Relaxed structures from a DFT study of interstitial N at the Frank partial of interstitial type in Si (Fd-3m)

They can include metastable forms and reference structures, such as a clean host or a free molecule. Learned potentials proposed many of the starting structures, and made any amorphous part.

The defect in the dipole's cell (NSi624, net moment 1 μB), relaxed in r2SCAN:
625
Lattice="20.0514 -20.3168 -0.0005 20.2121 20.3168 -0.0013 0 0 15.3992" pbc="T T T"
Si 25.357 -12.402 0.015
Si 25.369 -10.061 0.046
Si 18.642 -9.768 0.017
Si 14.123 -9.152 0.009
Si 20.888 -9.029 0.032
Si 14.137 -6.763 0.043
Si 25.642 -0.644 0.009
Si 25.573 6.792 0.042
Si 18.799 9.019 0.032
Si 25.584 9.185 0.003
Si 21.048 9.769 0.014
Si 14.327 12.404 0.017
Si 27.654 -9.535 0.087
Si 27.643 -7.156 0.095
Si 20.906 -6.684 0.064
Si 29.9 -6.558 0.108
Si 23.181 -6.016 0.075
Si 16.372 -5.895 0.061
Si 29.908 -4.157 0.135
Si 23.204 -3.655 0.099
Si 16.387 -3.516 0.107
Si 25.483 -3.01 0.103
Si 11.8 -2.81 0.117
Si 18.667 -2.74 0.108
Si 21.06 2.743 0.105
Si 23.342 3.521 0.094
Si 16.46 3.602 0.124
Si 23.343 5.905 0.054
Si 16.5 5.979 0.088
Si 9.779 6.556 0.121
Si 18.78 6.667 0.067
Si 12.043 7.14 0.107
Si 12.036 9.522 0.089
Si 14.319 10.058 0.051
Si 18.732 -0.369 0.171
Si 21.016 0.369 0.154
Si 14.172 2.893 0.155
Si 28.012 2.987 0.184
Si 9.76 4.161 0.17
Si 14.181 0.472 0.268
Si 11.918 -0.295 0.421
Si 28.483 0.595 0.608
Si 8.294 -1.338 1.474
Si 6.006 -1.136 1.603
Si 31.507 1.433 1.574
Si 33.694 -1.098 1.685
Si 5.95 1.125 1.66
Si 33.759 1.165 1.671
Si 3.839 1.952 1.748
Si 22.074 18.349 1.741
Si 19.738 -19.148 1.764
Si 6.381 -4.763 1.845
Si 8.501 -3.632 1.842
Si 35.807 -1.942 1.75
Si 37.804 1.981 1.753
Si 22.122 16.008 1.84
Si 19.925 19.158 1.763
Si 24.118 -16.066 1.874
Si 17.561 -15.993 1.853
Si 19.757 -15.205 1.865
Si 26.443 -13.258 1.939
Si 13.098 -13.178 1.889
Si 19.755 -12.874 1.903
Si 15.278 -12.216 1.902
Si 21.991 -12.149 1.919
Si 15.279 -9.861 1.932
Si 10.813 -9.558 1.902
Si 17.507 -9.012 1.947
Si 10.856 -7.183 1.893
Si 33.313 -4.722 1.901
Si 35.611 -4.244 1.874
Si 31.235 3.713 1.894
Si 6.363 4.734 1.897
Si 33.341 4.819 1.873
Si 28.848 7.246 1.91
Si 22.198 9.028 1.94
Si 28.889 9.618 1.904
Si 24.424 9.892 1.925
Si 17.7 12.155 1.917
Si 24.429 12.249 1.889
Si 19.934 12.883 1.897
Si 26.611 13.228 1.87
Si 13.241 13.266 1.94
Si 19.928 15.214 1.858
Si 28.74 -10.448 2.017
Si 22.011 -9.814 1.954
Si 24.288 -9.188 1.974
Si 30.991 -7.491 2.019
Si 24.31 -6.825 2.001
Si 17.524 -6.651 1.982
Si 26.594 -6.205 2.024
Si 12.979 -6.025 1.971
Si 19.787 -5.881 1.993
Si 26.629 -3.795 2.046
Si 12.969 -3.59 2.031
Si 19.825 -3.515 2.027
Si 22.12 -2.795 2.03
Si 15.232 -2.735 2.039
Si 22.257 -0.418 2.029
Si 24.605 0.319 2.007
Si 24.532 2.735 2.003
Si 17.61 2.796 2.049
Si 19.901 3.524 2.025
Si 19.925 5.889 1.992
Si 26.725 6.093 1.988
Si 13.111 6.205 2.034
Si 22.188 6.664 1.974
Si 15.391 6.826 2.009
Si 8.696 7.49 2.031
Si 15.408 9.191 1.976
Si 17.684 9.819 1.954
Si 10.952 10.444 2.015
Si 28.906 -3.121 2.106
Si 17.587 0.42 2.099
Si 10.795 3.153 2.128
Si 26.756 3.672 2.062
Si 13.075 3.798 2.071
Si 15.316 -0.34 2.163
Si 10.875 0.717 2.422
Si 28.948 -0.679 2.568
Si 8.822 -0.069 3.337
Si 30.961 0.134 3.429
Si 5.025 -1.925 3.551
Si 32.577 -1.569 3.65
Si 7.147 1.593 3.582
Si 34.698 1.956 3.621
Si 20.751 -18.346 3.696
Si 2.868 -1.16 3.657
Si 36.819 -1.143 3.679
Si 2.837 1.153 3.673
Si 36.837 1.171 3.689
Si 18.908 18.353 3.691
Si 20.831 -16.004 3.786
Si 23.048 -15.268 3.802
Si 16.483 -15.219 3.789
Si 23.08 -12.954 3.841
Si 16.44 -12.898 3.823
Si 18.652 -12.096 3.833
Si 11.958 -10.218 3.829
Si 9.706 -6.532 3.808
Si 5.176 -4.214 3.76
Si 9.725 -4.144 3.791
Si 32.244 -3.856 3.827
Si 7.446 3.877 3.819
Si 29.982 4.202 3.821
Si 34.53 4.246 3.788
Si 29.993 6.586 3.826
Si 32.131 7.737 3.815
Si 27.738 10.266 3.828
Si 21.047 12.111 3.825
Si 27.781 12.627 3.803
Si 23.259 12.922 3.81
Si 16.609 12.959 3.84
Si 23.219 15.243 3.77
Si 16.635 15.274 3.801
Si 18.852 16.01 3.78
Si 25.36 -12.398 3.864
Si 25.375 -10.055 3.896
Si 18.654 -9.755 3.868
Si 27.659 -9.525 3.937
Si 14.12 -9.156 3.86
Si 20.902 -9.01 3.882
Si 27.656 -7.143 3.947
Si 14.136 -6.765 3.893
Si 20.927 -6.659 3.915
Si 23.207 -5.973 3.928
Si 16.372 -5.895 3.91
Si 21.068 2.743 3.945
Si 23.351 3.512 3.927
Si 23.343 5.902 3.898
Si 16.5 5.979 3.935
Si 18.78 6.667 3.913
Si 25.562 6.812 3.903
Si 18.799 9.019 3.88
Si 25.577 9.199 3.861
Si 12.037 9.523 3.936
Si 21.047 9.769 3.862
Si 14.32 10.057 3.899
Si 14.329 12.402 3.865
Si 29.916 -6.55 3.959
Si 29.931 -4.147 3.998
Si 23.256 -3.596 3.958
Si 16.389 -3.515 3.955
Si 25.544 -2.887 3.981
Si 11.799 -2.81 3.966
Si 18.671 -2.738 3.954
Si 18.762 -0.367 3.994
Si 21.065 0.368 3.96
Si 14.172 2.893 4.002
Si 27.916 2.861 3.99
Si 16.46 3.602 3.97
Si 9.76 4.16 4.019
Si 9.779 6.556 3.971
Si 12.043 7.14 3.956
Si 25.572 -0.463 4.065
Si 14.179 0.472 4.113
Si 11.917 -0.295 4.269
Si 27.809 0.34 4.32
Si 8.289 -1.338 5.325
Si 31.429 1.382 5.405
Si 5.999 -1.136 5.456
Si 5.944 1.124 5.513
Si 33.708 1.158 5.515
Si 19.753 -19.15 5.627
Si 35.86 -1.947 5.626
Si 33.762 -1.103 5.579
Si 3.831 1.951 5.603
Si 37.825 1.981 5.625
Si 22.072 18.348 5.592
Si 19.923 19.156 5.616
Si 24.117 -16.067 5.724
Si 17.569 -15.993 5.708
Si 19.762 -15.204 5.718
Si 13.089 -13.193 5.736
Si 10.855 -7.186 5.742
Si 6.379 -4.76 5.696
Si 33.325 -4.729 5.75
Si 35.621 -4.246 5.727
Si 8.499 -3.631 5.693
Si 31.204 3.679 5.72
Si 6.362 4.734 5.747
Si 33.322 4.8 5.717
Si 24.424 12.256 5.743
Si 19.935 12.882 5.748
Si 26.608 13.232 5.723
Si 19.929 15.214 5.71
Si 22.123 16.007 5.691
Si 26.443 -13.258 5.788
Si 19.759 -12.873 5.754
Si 15.271 -12.223 5.75
Si 21.992 -12.147 5.769
Si 15.276 -9.867 5.781
Si 22.013 -9.812 5.804
Si 10.809 -9.564 5.751
Si 24.288 -9.187 5.822
Si 17.505 -9.015 5.796
Si 17.521 -6.654 5.831
Si 12.978 -6.027 5.82
Si 19.784 -5.882 5.842
Si 19.924 5.888 5.839
Si 26.721 6.064 5.827
Si 22.186 6.662 5.82
Si 28.84 7.232 5.756
Si 22.196 9.027 5.789
Si 15.41 9.189 5.826
Si 28.886 9.608 5.752
Si 17.685 9.817 5.804
Si 24.418 9.9 5.78
Si 17.701 12.154 5.768
Si 13.249 13.261 5.791
Si 28.741 -10.447 5.864
Si 30.998 -7.494 5.868
Si 24.31 -6.823 5.85
Si 26.59 -6.205 5.872
Si 26.628 -3.796 5.9
Si 12.969 -3.591 5.88
Si 19.818 -3.519 5.875
Si 22.107 -2.79 5.883
Si 15.231 -2.735 5.885
Si 22.145 -0.412 5.925
Si 17.595 0.419 5.929
Si 24.483 2.749 5.877
Si 17.61 2.796 5.893
Si 19.9 3.522 5.867
Si 26.735 3.628 5.895
Si 13.076 3.797 5.919
Si 13.112 6.204 5.883
Si 15.392 6.825 5.858
Si 8.696 7.49 5.88
Si 10.955 10.442 5.864
Si 28.903 -3.142 5.961
Si 15.321 -0.34 6.001
Si 24.411 0.35 5.955
Si 10.797 3.152 5.977
Si 28.83 -0.7 6.284
Si 10.877 0.716 6.269
Si 8.825 -0.068 7.184
Si 30.862 0.089 7.239
Si 5.017 -1.924 7.405
Si 7.151 1.593 7.428
Si 32.531 -1.579 7.478
Si 2.858 -1.161 7.514
Si 2.835 1.151 7.533
Si 36.809 1.171 7.537
Si 34.658 1.948 7.465
Si 20.748 -18.348 7.563
Si 20.832 -16.005 7.639
Si 16.472 -15.225 7.638
Si 5.174 -4.212 7.613
Si 9.726 -4.145 7.639
Si 36.842 -1.142 7.554
Si 34.516 4.24 7.635
Si 23.218 15.245 7.625
Si 18.853 16.01 7.633
Si 18.925 18.353 7.557
Si 23.049 -15.269 7.653
Si 23.079 -12.955 7.691
Si 16.434 -12.903 7.671
Si 25.359 -12.4 7.713
Si 18.646 -12.099 7.682
Si 11.955 -10.225 7.676
Si 25.373 -10.057 7.744
Si 18.65 -9.759 7.717
Si 14.116 -9.161 7.708
Si 20.898 -9.014 7.731
Si 14.133 -6.769 7.741
Si 9.705 -6.534 7.657
Si 32.244 -3.871 7.672
Si 7.447 3.877 7.667
Si 29.97 4.179 7.66
Si 29.989 6.57 7.669
Si 25.561 6.798 7.745
Si 32.124 7.729 7.661
Si 18.799 9.018 7.732
Si 25.578 9.189 7.706
Si 21.048 9.766 7.713
Si 14.322 10.055 7.75
Si 27.738 10.261 7.675
Si 21.046 12.109 7.678
Si 14.333 12.399 7.717
Si 27.781 12.623 7.651
Si 23.257 12.924 7.665
Si 16.611 12.957 7.692
Si 16.636 15.271 7.655
Si 27.657 -9.53 7.784
Si 27.652 -7.148 7.793
Si 20.921 -6.663 7.763
Si 29.915 -6.565 7.806
Si 23.199 -5.978 7.776
Si 16.368 -5.899 7.759
Si 29.932 -4.168 7.845
Si 23.241 -3.602 7.806
Si 16.382 -3.519 7.803
Si 25.525 -2.892 7.827
Si 11.8 -2.81 7.815
Si 18.659 -2.741 7.803
Si 20.977 0.375 7.834
Si 21.041 2.747 7.802
Si 27.9 2.834 7.826
Si 23.318 3.531 7.792
Si 16.463 3.601 7.82
Si 23.331 5.912 7.754
Si 16.501 5.978 7.786
Si 9.781 6.553 7.819
Si 18.781 6.665 7.765
Si 12.045 7.137 7.804
Si 12.039 9.518 7.784
Si 25.52 -0.468 7.916
Si 18.708 -0.368 7.855
Si 14.175 2.893 7.852
Si 9.761 4.158 7.868
Si 14.186 0.472 7.958
Si 11.922 -0.295 8.115
Si 27.776 0.309 8.108
Si 8.295 -1.338 9.172
Si 31.365 1.354 9.237
Si 6.007 -1.136 9.302
Si 33.712 -1.109 9.419
Si 5.955 1.125 9.362
Si 33.654 1.153 9.358
Si 19.723 -19.149 9.484
Si 6.381 -4.763 9.545
Si 8.502 -3.632 9.542
Si 35.822 -1.943 9.473
Si 3.845 1.951 9.45
Si 37.783 1.975 9.484
Si 22.12 16.009 9.545
Si 22.066 18.35 9.455
Si 19.914 19.156 9.487
Si 24.119 -16.067 9.574
Si 17.558 -15.998 9.558
Si 19.754 -15.209 9.567
Si 26.444 -13.26 9.637
Si 13.081 -13.201 9.583
Si 19.752 -12.878 9.603
Si 15.264 -12.229 9.598
Si 21.987 -12.153 9.618
Si 15.271 -9.873 9.63
Si 10.808 -9.566 9.599
Si 17.499 -9.021 9.644
Si 10.855 -7.189 9.59
Si 33.32 -4.733 9.601
Si 35.614 -4.246 9.577
Si 31.189 3.659 9.563
Si 6.364 4.732 9.596
Si 33.307 4.79 9.564
Si 28.839 7.223 9.6
Si 22.197 9.028 9.643
Si 28.886 9.601 9.598
Si 24.423 9.89 9.63
Si 17.699 12.154 9.622
Si 24.428 12.248 9.592
Si 19.934 12.882 9.601
Si 26.61 13.229 9.571
Si 13.246 13.257 9.641
Si 19.927 15.214 9.563
Si 28.741 -10.455 9.71
Si 22.007 -9.818 9.653
Si 24.282 -9.196 9.67
Si 30.998 -7.51 9.713
Si 24.301 -6.834 9.697
Si 17.514 -6.66 9.68
Si 26.58 -6.22 9.717
Si 12.977 -6.028 9.669
Si 19.775 -5.889 9.69
Si 26.611 -3.814 9.739
Si 12.967 -3.592 9.73
Si 19.805 -3.526 9.724
Si 22.089 -2.799 9.729
Si 15.228 -2.736 9.736
Si 24.466 2.744 9.722
Si 19.895 3.526 9.731
Si 26.721 3.617 9.731
Si 19.922 5.89 9.695
Si 26.719 6.054 9.671
Si 13.112 6.204 9.734
Si 22.185 6.664 9.68
Si 15.392 6.825 9.709
Si 8.697 7.485 9.728
Si 15.409 9.19 9.678
Si 17.684 9.817 9.656
Si 10.955 10.431 9.711
Si 28.886 -3.169 9.791
Si 22.095 -0.422 9.763
Si 24.343 0.345 9.782
Si 17.572 0.42 9.795
Si 17.604 2.797 9.751
Si 10.797 3.152 9.827
Si 13.077 3.796 9.769
Si 15.307 -0.341 9.859
Si 28.802 -0.732 10.071
Si 10.882 0.715 10.119
Si 8.829 -0.07 11.034
Si 30.801 0.074 11.092
Si 5.031 -1.926 11.251
Si 32.489 -1.578 11.331
Si 7.156 1.593 11.28
Si 34.58 1.93 11.333
Si 20.758 -18.347 11.398
Si 2.876 -1.16 11.361
Si 36.782 -1.144 11.418
Si 2.843 1.152 11.374
Si 36.749 1.169 11.396
Si 18.881 18.357 11.415
Si 20.831 -16.006 11.486
Si 23.047 -15.271 11.501
Si 16.462 -15.232 11.485
Si 23.076 -12.959 11.539
Si 16.426 -12.909 11.519
Si 18.639 -12.106 11.531
Si 11.956 -10.223 11.524
Si 9.706 -6.535 11.505
Si 5.177 -4.214 11.461
Si 9.726 -4.146 11.489
Si 32.227 -3.875 11.519
Si 7.448 3.878 11.518
Si 29.961 4.179 11.502
Si 34.503 4.23 11.481
Si 29.991 6.569 11.513
Si 32.122 7.732 11.507
Si 27.739 10.258 11.522
Si 21.048 12.11 11.528
Si 27.783 12.621 11.499
Si 23.259 12.922 11.512
Si 16.606 12.962 11.545
Si 23.22 15.243 11.472
Si 16.629 15.278 11.508
Si 18.846 16.012 11.485
Si 25.356 -12.407 11.562
Si 25.368 -10.067 11.592
Si 18.643 -9.766 11.566
Si 27.654 -9.546 11.63
Si 14.116 -9.16 11.557
Si 20.891 -9.023 11.58
Si 27.646 -7.171 11.633
Si 14.132 -6.769 11.591
Si 20.911 -6.673 11.611
Si 29.91 -6.589 11.647
Si 23.188 -5.993 11.623
Si 16.366 -5.9 11.609
Si 23.225 -3.619 11.649
Si 23.339 5.904 11.609
Si 16.5 5.978 11.638
Si 18.779 6.666 11.618
Si 25.572 6.784 11.6
Si 18.799 9.018 11.583
Si 25.583 9.18 11.558
Si 12.037 9.521 11.638
Si 21.047 9.768 11.565
Si 14.32 10.057 11.601
Si 14.327 12.403 11.571
Si 29.917 -4.202 11.668
Si 16.379 -3.52 11.654
Si 25.506 -2.918 11.665
Si 11.8 -2.81 11.666
Si 18.656 -2.743 11.654
Si 25.44 -0.492 11.71
Si 18.707 -0.37 11.712
Si 20.978 0.369 11.695
Si 21.051 2.743 11.66
Si 27.889 2.821 11.655
Si 14.172 2.893 11.705
Si 23.336 3.52 11.656
Si 16.46 3.602 11.674
Si 9.762 4.16 11.718
Si 9.78 6.555 11.67
Si 12.044 7.139 11.656
Si 27.661 0.289 11.822
Si 14.182 0.472 11.817
Si 11.919 -0.295 11.97
Si 8.298 -1.338 13.023
Si 31.237 1.341 13.119
Si 6.01 -1.136 13.153
Si 5.953 1.124 13.21
Si 33.551 1.157 13.236
Si 19.74 -19.149 13.315
Si 35.746 -1.925 13.346
Si 33.609 -1.101 13.31
Si 3.843 1.952 13.299
Si 37.806 1.977 13.303
Si 22.076 18.348 13.292
Si 19.928 19.157 13.317
Si 24.119 -16.066 13.423
Si 17.558 -15.998 13.403
Si 19.753 -15.21 13.414
Si 13.079 -13.198 13.43
Si 15.263 -12.229 13.447
Si 10.81 -9.564 13.448
Si 10.856 -7.187 13.44
Si 6.383 -4.764 13.395
Si 35.602 -4.236 13.428
Si 8.502 -3.632 13.392
Si 31.176 3.668 13.412
Si 6.364 4.734 13.446
Si 33.302 4.792 13.408
Si 28.847 7.225 13.448
Si 28.888 9.603 13.445
Si 24.429 12.249 13.44
Si 19.934 12.883 13.448
Si 26.612 13.228 13.42
Si 19.927 15.214 13.41
Si 22.122 16.007 13.391
Si 26.443 -13.258 13.488
Si 19.749 -12.881 13.451
Si 21.983 -12.159 13.467
Si 15.271 -9.872 13.479
Si 21.999 -9.828 13.502
Si 24.273 -9.212 13.518
Si 17.499 -9.022 13.494
Si 24.284 -6.857 13.543
Si 17.514 -6.661 13.53
Si 12.978 -6.026 13.52
Si 19.775 -5.894 13.541
Si 33.309 -4.722 13.452
Si 19.924 5.889 13.545
Si 26.736 6.037 13.528
Si 22.187 6.665 13.528
Si 22.198 9.028 13.492
Si 15.408 9.19 13.528
Si 17.684 9.818 13.505
Si 24.424 9.892 13.476
Si 17.699 12.154 13.469
Si 13.237 13.265 13.494
Si 28.738 -10.451 13.564
Si 30.989 -7.498 13.572
Si 26.565 -6.267 13.558
Si 26.584 -3.882 13.571
Si 12.969 -3.591 13.581
Si 19.804 -3.53 13.573
Si 28.856 -3.232 13.596
Si 22.088 -2.811 13.579
Si 15.231 -2.735 13.589
Si 22.109 -0.433 13.62
Si 24.366 0.314 13.635
Si 24.5 2.72 13.586
Si 17.606 2.796 13.601
Si 19.897 3.524 13.581
Si 26.771 3.588 13.604
Si 13.076 3.798 13.621
Si 13.111 6.205 13.585
Si 15.391 6.826 13.56
Si 8.696 7.488 13.58
Si 10.952 10.439 13.566
Si 15.313 -0.34 13.714
Si 17.583 0.42 13.654
Si 10.796 3.154 13.678
Si 28.469 -0.831 13.77
Si 10.879 0.717 13.971
Si 8.827 -0.069 14.886
Si 30.617 0.169 15.037
Si 5.028 -1.925 15.1
N 27.359 -0.383 15.084
Si 7.153 1.594 15.13
Si 34.643 1.951 15.127
Si 20.753 -18.346 15.243
Si 32.355 -1.541 15.226
Si 2.871 -1.16 15.206
Si 36.821 -1.139 15.235
Si 2.839 1.152 15.222
Si 36.797 1.175 15.213
Si 18.909 18.354 15.242
Si 20.83 -16.004 15.334
Si 16.466 -15.227 15.332
Si 5.177 -4.214 15.31
Si 9.726 -4.146 15.34
Si 34.508 4.241 15.325
Si 27.784 12.621 15.349
Si 23.221 15.243 15.321
Si 18.847 16.011 15.33
Si 23.048 -15.269 15.351
Si 23.077 -12.956 15.39
Si 16.429 -12.906 15.368
Si 18.641 -12.106 15.381
Si 11.963 -10.206 15.376
Si 9.707 -6.534 15.356
Si 32.22 -3.858 15.376
Si 7.447 3.878 15.368
Si 30.038 4.272 15.38
Si 30.013 6.63 15.375
Si 32.146 7.756 15.363
Si 27.742 10.258 15.372
Si 21.048 12.11 15.376
Si 23.26 12.922 15.36
Si 16.606 12.961 15.389
Si 16.629 15.276 15.35
